Relaxed point defects in Ga2O3 (C2/m)

Each is one defect in a periodic cell, named by the atoms that it adds and removes. Nearby atoms may have rearranged, and its site needn't be the most stable one. Unless it was free, the lattice is the bulk crystal's, which may come from another functional.

Rh in place of one Ga atom (Ga31O48Rh), loosely relaxed in r2SCAN:
80
Lattice="7.5167 1.5195 -5.6365 -6.1286 7.5976 -0.0029 4.7404 7.5976 5.6423" pbc="T T T"
O 3.413 6.065 -5.292
Ga 5.313 3.032 -4.592
Ga 5.311 6.052 -4.593
O 7.22 3.04 -4.258
O 1.088 7.597 -4.259
Ga 8.224 4.556 -3.973
Ga 2.089 6.08 -3.978
Ga 2.083 9.116 -3.963
O 4.952 1.515 -3.434
O 4.945 4.546 -3.43
O 4.925 7.551 -3.43
O 2.564 3.046 -2.211
O 2.557 6.08 -2.201
O 8.715 7.589 -2.187
O 2.565 9.112 -2.196
O 2.568 12.154 -2.202
Ga 5.431 4.556 -1.66
Ga -0.692 6.072 -1.669
Ga 5.431 7.597 -1.667
Ga -0.691 9.116 -1.67
Ga 5.428 10.625 -1.67
O 0.297 4.553 -1.374
O 6.427 6.076 -1.372
O 0.289 7.595 -1.352
O 6.427 9.113 -1.369
O 0.301 10.636 -1.376
O 6.422 12.148 -1.378
Ga 2.192 1.531 -1.064
Ga 2.206 4.562 -1.045
Ga 8.335 6.075 -1.038
Ga 2.204 7.595 -1.036
Ga 8.337 9.115 -1.045
Ga 2.209 10.635 -1.044
O 4.095 4.566 -0.355
O -2.047 6.022 -0.375
O 4.096 7.598 -0.354
O -2.046 9.169 -0.379
O 4.096 10.634 -0.354
O 10.223 9.114 -0.347
O 4.094 13.672 -0.348
O 2.03 3.047 0.346
O -4.142 7.596 0.325
O 2.042 6.077 0.355
O 8.167 7.595 0.358
O 2.043 9.121 0.356
O 8.165 10.631 0.358
O 2.039 12.154 0.353
Rh -2.205 7.598 0.949
Ga 3.93 6.085 1.045
Ga 3.93 9.12 1.045
Ga -2.203 10.656 1.038
Ga 3.926 12.154 1.044
Ga 3.923 15.192 1.044
O -0.295 4.553 1.379
O 5.837 6.081 1.379
O -0.237 7.596 1.442
O 5.835 9.118 1.381
O -0.293 10.642 1.371
O 5.831 12.159 1.376
Ga 0.718 6.06 1.676
Ga 6.834 7.601 1.666
Ga 0.716 9.134 1.673
Ga 6.827 10.641 1.659
Ga 0.705 12.159 1.659
O 3.563 4.566 2.204
O 3.568 7.6 2.202
O -2.592 9.159 2.204
O 3.567 10.638 2.203
O 3.563 13.675 2.205
O 1.196 9.121 3.446
O 1.176 12.147 3.432
O 1.181 15.193 3.436
Ga 4.033 7.593 3.977
Ga 4.036 10.635 3.978
Ga -2.095 12.146 3.974
O 5.029 9.114 4.264
O -1.101 13.669 4.26
Ga 0.812 10.631 4.598
Ga 0.802 13.662 4.579
O 2.705 10.629 5.289

Rh in place of one Ga atom (Ga31O48Rh, charge +2, atomic moments summing to 1.9 μB), loosely relaxed in r2SCAN:
80
Lattice="7.5167 1.5195 -5.6365 -6.1286 7.5976 -0.0029 4.7404 7.5976 5.6423" pbc="T T T"
O 3.431 6.103 -5.288
Ga 5.296 3.023 -4.599
Ga 5.318 6.004 -4.626
O 7.208 3.037 -4.274
O 1.077 7.595 -4.254
Ga 8.208 4.552 -3.977
Ga 2.079 6.075 -3.988
Ga 2.032 9.115 -3.94
O 4.932 1.508 -3.434
O 4.941 4.548 -3.439
O 5.014 7.606 -3.445
O 2.587 3.051 -2.209
O 2.579 6.097 -2.217
O 8.689 7.598 -2.201
O 2.591 9.117 -2.202
O 2.58 12.143 -2.215
Ga 5.426 4.547 -1.669
Ga -0.677 6.07 -1.686
Ga -0.691 9.108 -1.686
Ga 5.444 7.594 -1.598
Ga 5.434 10.633 -1.596
O 0.301 4.553 -1.366
O 6.425 6.069 -1.399
O 6.439 9.116 -1.428
O 0.29 10.624 -1.376
O 6.418 12.159 -1.396
O 0.285 7.595 -1.32
Ga 2.174 1.558 -1.086
Ga 2.213 4.575 -1.062
Ga 8.335 6.069 -1.041
Ga 2.214 7.599 -1.046
Ga 8.34 9.112 -1.03
Ga 2.201 10.638 -1.041
O 4.091 4.569 -0.359
O -2.031 6.073 -0.334
O 4.092 7.602 -0.344
O -2.033 9.12 -0.329
O 10.212 9.113 -0.346
O 4.084 10.626 -0.343
O 4.082 13.672 -0.347
O 2.039 6.082 0.345
O 2.035 9.108 0.345
O 8.156 10.641 0.344
O 2.03 12.15 0.344
O 2.045 3.014 0.358
O -4.066 7.597 0.406
O 8.154 7.594 0.353
Rh -2.187 7.596 0.999
Ga -2.2 10.708 1.022
Ga 3.91 15.188 1.036
Ga 3.931 6.091 1.055
Ga 3.928 9.119 1.066
Ga 3.913 12.153 1.052
O -0.304 4.559 1.365
O 5.835 6.088 1.39
O -0.295 7.595 1.362
O 5.842 9.117 1.368
O -0.307 10.64 1.372
O 5.826 12.157 1.371
Ga 0.749 6.031 1.668
Ga 6.84 7.602 1.682
Ga 0.743 9.165 1.663
Ga 6.83 10.643 1.66
Ga 0.703 12.165 1.653
O 3.547 4.569 2.208
O 3.55 7.599 2.206
O -2.506 9.102 2.194
O 3.552 10.634 2.206
O 3.545 13.677 2.208
O 1.17 9.1 3.427
O 1.188 12.143 3.428
O 1.176 15.196 3.474
Ga 4.018 7.598 3.977
Ga 4.04 10.632 3.971
Ga -2.108 12.161 3.98
O 5.03 9.109 4.275
O -1.107 13.68 4.285
Ga 0.783 13.638 4.549
Ga 0.812 10.622 4.581
O 2.697 10.626 5.272

Rh in place of one Ga atom (Ga31O48Rh, charge +4), loosely relaxed in r2SCAN:
80
Lattice="7.5167 1.5195 -5.6365 -6.1286 7.5976 -0.0029 4.7404 7.5976 5.6423" pbc="T T T"
O 3.441 6.067 -5.327
Ga 5.257 3.01 -4.625
Ga 5.302 6.049 -4.644
O 7.449 2.875 -4.194
O 1.322 7.802 -4.204
Ga 8.267 4.599 -3.951
Ga 2.17 6.096 -3.961
Rh 2.605 9.135 -3.828
O 5.019 4.533 -3.457
O 4.664 7.719 -3.485
O 4.985 1.544 -3.431
O 2.586 3.091 -2.26
O 2.575 6.121 -2.176
O 8.722 7.609 -2.177
O 2.564 12.187 -2.169
O 2.564 9.146 -2.041
Ga 5.421 4.587 -1.66
Ga -0.649 6.097 -1.661
Ga 5.339 7.623 -1.698
Ga -0.667 9.151 -1.669
Ga 5.341 10.622 -1.705
Ga 5.402 13.658 -1.646
O 6.38 9.123 -1.474
O 6.395 12.112 -1.457
O 0.312 4.567 -1.363
O 6.382 6.135 -1.403
O 0.336 7.635 -1.363
O 0.331 10.669 -1.389
Ga 2.24 1.585 -1.175
Ga 2.213 4.569 -1.057
Ga 8.304 6.126 -1.019
Ga 8.293 9.12 -1.047
Ga 2.181 7.534 -0.883
Ga 2.177 10.761 -0.893
O 4.089 4.56 -0.354
O -2.021 6.082 -0.365
O -2.033 9.111 -0.368
O 4.069 7.616 -0.329
O 10.233 9.122 -0.324
O 4.07 10.669 -0.337
O 4.1 13.728 -0.317
O -4.08 7.599 0.18
O 2.025 3.038 0.319
O 8.131 7.625 0.347
O 8.137 10.633 0.323
O 2.036 6.052 0.397
O 2.029 9.147 0.382
O 2.02 12.222 0.406
Ga -2.069 7.593 0.943
Ga -2.255 10.646 1.006
Ga 3.878 15.257 1.022
Ga 3.915 6.068 1.077
Ga 3.93 9.134 1.071
Ga 3.94 12.214 1.068
O 5.858 12.229 1.325
O -0.328 4.56 1.4
O 5.803 6.065 1.409
O -0.266 7.581 1.388
O 5.825 9.138 1.363
O -0.36 10.583 1.362
Ga 6.794 7.601 1.633
Ga 6.803 10.671 1.617
Ga 0.714 6.051 1.709
Ga 0.707 9.115 1.7
Ga 0.634 12.118 1.658
O 3.538 4.531 2.216
O 3.586 7.603 2.229
O -2.877 8.975 2.152
O 3.603 10.672 2.212
O 3.676 13.766 2.202
O 1.212 9.101 3.445
O 1.212 12.085 3.399
O 1.176 15.187 3.409
Ga 4.05 7.588 4.006
Ga 4.049 10.643 3.992
O 5.052 9.117 4.334
O -1.082 13.65 4.326
Ga 0.853 13.598 4.471
Ga 0.799 10.599 4.588
O 2.733 10.591 5.31

Rh in place of one Ga atom (Ga31O48Rh, charge -2), loosely relaxed in r2SCAN:
80
Lattice="7.5167 1.5195 -5.6365 -6.1286 7.5976 -0.0029 4.7404 7.5976 5.6423" pbc="T T T"
O 3.406 6.093 -5.339
Ga 5.11 3.043 -4.563
Ga 5.311 6.046 -4.605
O 0.987 7.577 -4.295
Rh 1.981 9.709 -4.3
Ga 8.311 4.396 -3.956
Ga 2.066 6.183 -4.024
O 6.644 3.305 -3.617
O 5.016 7.571 -3.452
O 4.73 1.451 -3.43
O 4.597 4.668 -3.43
O 2.512 9.214 -2.298
O 2.486 3.007 -2.223
O 2.53 6.112 -2.232
O 8.702 7.587 -2.248
O 2.653 12.19 -2.161
Ga 5.49 4.491 -1.823
Ga -0.625 9.144 -1.767
Ga -0.664 6.06 -1.691
Ga 5.444 7.543 -1.68
Ga 5.416 10.607 -1.685
O 0.333 4.542 -1.375
O 6.457 6.028 -1.438
O 0.303 7.6 -1.398
O 6.418 9.083 -1.385
O 6.398 12.136 -1.368
Ga 2.222 7.674 -1.183
Ga 2.274 4.581 -1.072
Ga 8.353 6.076 -1.057
Ga 8.326 9.099 -1.098
O 0.278 10.63 -1.136
Ga 2.224 10.641 -1.093
Ga 2.306 1.503 -1.016
O 4.17 4.595 -0.421
O -1.969 6.004 -0.381
O 4.099 7.607 -0.386
O -1.951 9.136 -0.404
O 10.162 9.132 -0.364
O 4.082 13.66 -0.367
O 4.118 10.615 -0.332
O 2.144 3.126 0.291
O 2.067 6.09 0.34
O -3.926 7.529 0.259
O 8.155 7.569 0.305
O 8.078 10.631 0.304
O 2.067 9.097 0.355
O 2.068 12.124 0.379
Ga 3.936 6.077 1.012
Ga -2.179 7.572 1.022
Ga 3.929 9.105 1.043
Ga -2.149 10.65 0.977
Ga 3.93 12.144 1.072
Ga 3.923 15.176 1.054
O 5.854 6.086 1.318
O -0.269 7.547 1.345
O -0.26 4.443 1.366
O 5.833 9.11 1.371
O 5.824 12.193 1.381
O -0.285 10.631 1.461
Ga 0.703 5.991 1.607
Ga 6.856 7.604 1.637
Ga 0.699 9.085 1.616
Ga 0.707 12.162 1.637
Ga 6.78 10.665 1.651
O 3.609 4.563 2.179
O 3.639 7.604 2.237
O -2.463 9.114 2.164
O 3.489 13.637 2.215
O 3.653 10.587 2.276
O 1.154 9.11 3.404
O 1.171 12.161 3.412
O 1.122 15.191 3.402
Ga 4.045 7.562 4.039
Ga -2.107 12.137 3.964
Ga 4.087 10.603 4.071
O -1.087 13.643 4.234
Ga 0.792 10.649 4.551
Ga 0.838 13.676 4.601
O 5.016 9.05 4.656
O 2.666 10.614 5.282

Rh in place of one Ga atom (Ga31O48Rh, charge -1, atomic moments summing to 1 μB), loosely relaxed in r2SCAN:
80
Lattice="7.5167 1.5195 -5.6365 -6.1286 7.5976 -0.0029 4.7404 7.5976 5.6423" pbc="T T T"
O 3.419 6.061 -5.31
Ga 5.378 3.024 -4.579
Ga 5.292 6.063 -4.618
O 7.22 3.016 -4.25
O 1.123 7.657 -4.247
Ga 8.197 4.492 -3.974
Ga 2.093 6.169 -3.97
Rh 2.689 9.132 -3.806
O 4.841 7.647 -3.471
O 4.933 1.529 -3.423
O 4.915 4.571 -3.443
O 2.578 3.051 -2.227
O 2.55 6.089 -2.174
O 8.7 7.611 -2.209
O 2.556 12.177 -2.189
O 2.273 9.134 -1.92
Ga 5.379 4.607 -1.674
Ga -0.692 6.055 -1.701
Ga 5.373 7.617 -1.689
Ga -0.583 9.145 -1.702
Ga 5.372 10.619 -1.686
O 0.305 4.548 -1.372
O 6.403 6.119 -1.408
O 6.402 9.118 -1.401
O 6.401 12.117 -1.405
O 0.24 7.561 -1.273
O 0.244 10.727 -1.282
Ga 2.257 1.495 -1.148
Ga 8.335 6.101 -1.053
Ga 2.197 4.551 -1.047
Ga 8.335 9.115 -1.027
Ga 2.151 10.703 -0.96
Ga 2.151 7.567 -0.95
O -2.003 6.007 -0.384
O 10.226 9.113 -0.357
O -1.971 9.16 -0.392
O 4.097 13.674 -0.359
O 4.065 4.588 -0.348
O 4.078 7.609 -0.336
O 4.078 10.653 -0.34
O -3.976 7.589 0.044
O 2.027 3.045 0.336
O 8.184 7.602 0.317
O 2.017 6.079 0.392
O 8.178 10.628 0.36
O 2.024 12.181 0.379
O 2.023 9.125 0.508
Ga -2.168 7.588 0.886
Ga -2.251 10.623 1.007
Ga 3.957 12.176 1.045
Ga 3.91 6.079 1.071
Ga 3.907 9.124 1.084
Ga 4.008 15.233 1.058
O 5.823 6.064 1.333
O 5.832 9.139 1.341
O -0.321 4.54 1.394
O -0.336 7.582 1.425
O -0.361 10.612 1.431
O 5.863 12.195 1.372
Ga 6.819 7.601 1.576
Ga 6.833 10.663 1.645
Ga 0.668 6.052 1.676
Ga 0.657 9.104 1.723
Ga 0.661 12.134 1.652
O 3.548 4.535 2.2
O 3.608 7.589 2.241
O -2.714 9.031 2.172
O 3.599 10.669 2.217
O 3.583 13.688 2.182
O 1.24 15.169 3.296
O 1.173 12.118 3.412
O 1.169 9.111 3.47
Ga 4.087 7.584 4.03
Ga 4.051 10.623 3.993
Ga -2.099 12.132 3.97
O 5.072 9.118 4.219
O -1.076 13.634 4.213
Ga 0.836 13.667 4.507
Ga 0.801 10.622 4.62
O 2.707 10.626 5.279

Rh in place of one Ga atom (Ga31O48Rh, charge +1, atomic moments summing to 1 μB), loosely relaxed in r2SCAN:
80
Lattice="7.5167 1.5195 -5.6365 -6.1286 7.5976 -0.0029 4.7404 7.5976 5.6423" pbc="T T T"
O 3.419 6.082 -5.293
Ga 5.306 3.029 -4.594
Ga 5.307 6.038 -4.603
O 7.217 3.034 -4.266
O 1.085 7.597 -4.26
Ga 8.217 4.554 -3.976
Ga 2.086 6.076 -3.982
Ga 2.066 9.113 -3.952
O 4.943 1.511 -3.436
O 4.942 4.549 -3.434
O 4.954 7.591 -3.435
O 2.578 3.045 -2.207
O 2.567 6.085 -2.207
O 8.696 7.597 -2.198
O 2.577 9.113 -2.197
O 2.576 12.15 -2.208
Ga 5.43 4.553 -1.665
Ga -0.683 6.069 -1.682
Ga -0.686 9.113 -1.681
Ga 5.434 7.595 -1.642
Ga 5.432 10.633 -1.638
O 0.299 4.552 -1.371
O 6.426 6.074 -1.384
O 6.434 9.115 -1.4
O 0.298 10.631 -1.376
O 6.422 12.156 -1.389
O 0.289 7.593 -1.34
Ga 2.187 1.543 -1.069
Ga 2.21 4.567 -1.05
Ga 8.334 6.072 -1.039
Ga 2.21 7.595 -1.041
Ga 8.337 9.115 -1.033
Ga 2.208 10.637 -1.043
O 4.097 4.563 -0.353
O -2.032 6.057 -0.35
O -2.031 9.139 -0.351
O 4.096 7.598 -0.349
O 10.218 9.116 -0.345
O 4.094 10.629 -0.349
O 4.089 13.672 -0.348
O 2.035 12.15 0.347
O 2.036 3.034 0.35
O 2.037 6.081 0.351
O -4.078 7.596 0.366
O 8.16 7.595 0.354
O 2.036 9.112 0.351
O 8.16 10.637 0.35
Ga 3.931 6.09 1.049
Rh -2.189 7.599 0.981
Ga -2.205 10.678 1.032
Ga 3.92 12.151 1.047
Ga 3.917 15.189 1.039
Ga 3.93 9.119 1.053
O -0.302 4.556 1.373
O 5.836 6.085 1.386
O -0.296 7.595 1.382
O 5.839 9.117 1.378
O -0.3 10.641 1.374
O 5.828 12.156 1.375
Ga 0.727 6.046 1.669
Ga 6.84 7.601 1.673
Ga 0.725 9.147 1.666
Ga 6.83 10.641 1.662
Ga 0.705 12.162 1.657
O 3.552 4.569 2.205
O 3.554 7.601 2.204
O -2.558 9.118 2.201
O 3.556 10.634 2.205
O 3.552 13.674 2.204
O 1.178 9.11 3.435
O 1.186 12.147 3.432
O 1.177 15.194 3.456
Ga 4.025 7.596 3.976
Ga 4.037 10.632 3.976
Ga -2.103 12.155 3.976
O 5.032 9.111 4.27
O -1.102 13.676 4.27
Ga 0.811 10.628 4.594
Ga 0.793 13.65 4.569
O 2.703 10.635 5.286

Rh in place of one Ga atom (Ga31O48Rh, charge +3, atomic moments summing to 0.9 μB), loosely relaxed in r2SCAN:
80
Lattice="7.5167 1.5195 -5.6365 -6.1286 7.5976 -0.0029 4.7404 7.5976 5.6423" pbc="T T T"
O 3.439 6.056 -5.323
Ga 5.257 3.002 -4.629
Ga 5.306 6.034 -4.649
O 7.447 2.87 -4.195
O 1.32 7.798 -4.2
Ga 2.165 6.092 -3.958
Ga 8.268 4.592 -3.947
Rh 2.611 9.134 -3.828
O 5.024 4.523 -3.465
O 4.658 7.718 -3.482
O 4.988 1.534 -3.432
O 2.592 3.078 -2.255
O 2.572 6.114 -2.175
O 8.72 7.605 -2.175
O 2.556 12.18 -2.167
O 2.561 9.136 -2.033
Ga 5.42 4.581 -1.669
Ga -0.648 6.085 -1.664
Ga 5.337 7.618 -1.696
Ga -0.665 9.143 -1.669
Ga 5.339 10.618 -1.703
Ga 5.4 13.649 -1.656
O 6.374 9.118 -1.469
O 6.389 12.105 -1.469
O 0.307 4.556 -1.363
O 6.379 6.13 -1.425
O 0.329 7.625 -1.356
O 0.329 10.663 -1.394
Ga 2.234 1.573 -1.172
Ga 2.209 4.561 -1.062
Ga 8.288 9.115 -1.051
Ga 8.3 6.121 -1.023
Ga 2.18 7.529 -0.887
Ga 2.178 10.753 -0.895
O 4.088 4.555 -0.362
O -2.017 6.066 -0.364
O -2.031 9.107 -0.367
O 4.067 7.611 -0.328
O 10.235 9.116 -0.325
O 4.069 10.663 -0.337
O 4.1 13.719 -0.319
O -4.066 7.583 0.175
O 2.024 3.03 0.321
O 8.133 7.62 0.348
O 8.134 10.626 0.326
O 2.033 6.044 0.393
O 2.023 9.14 0.382
O 2.018 12.219 0.402
Ga -2.076 7.585 0.941
Ga -2.251 10.646 1.002
Ga 3.882 15.247 1.019
Ga 3.92 6.065 1.078
Ga 3.928 9.13 1.078
Ga 3.947 12.203 1.069
O 5.861 12.223 1.341
O -0.326 4.555 1.403
O 5.808 6.058 1.4
O -0.273 7.573 1.395
O 5.825 9.131 1.377
O -0.358 10.578 1.361
Ga 6.792 7.593 1.633
Ga 6.801 10.667 1.624
Ga 0.719 6.046 1.712
Ga 0.705 9.109 1.702
Ga 0.634 12.115 1.658
O 3.535 4.525 2.208
O 3.579 7.596 2.225
O -2.88 8.969 2.153
O 3.599 10.669 2.207
O 3.68 13.758 2.201
O 1.205 9.094 3.446
O 1.201 12.082 3.402
O 1.179 15.176 3.409
Ga 4.048 7.58 3.997
Ga 4.049 10.633 3.98
O 5.049 9.108 4.325
O -1.089 13.641 4.325
Ga 0.843 13.592 4.476
Ga 0.786 10.59 4.581
O 2.732 10.586 5.304
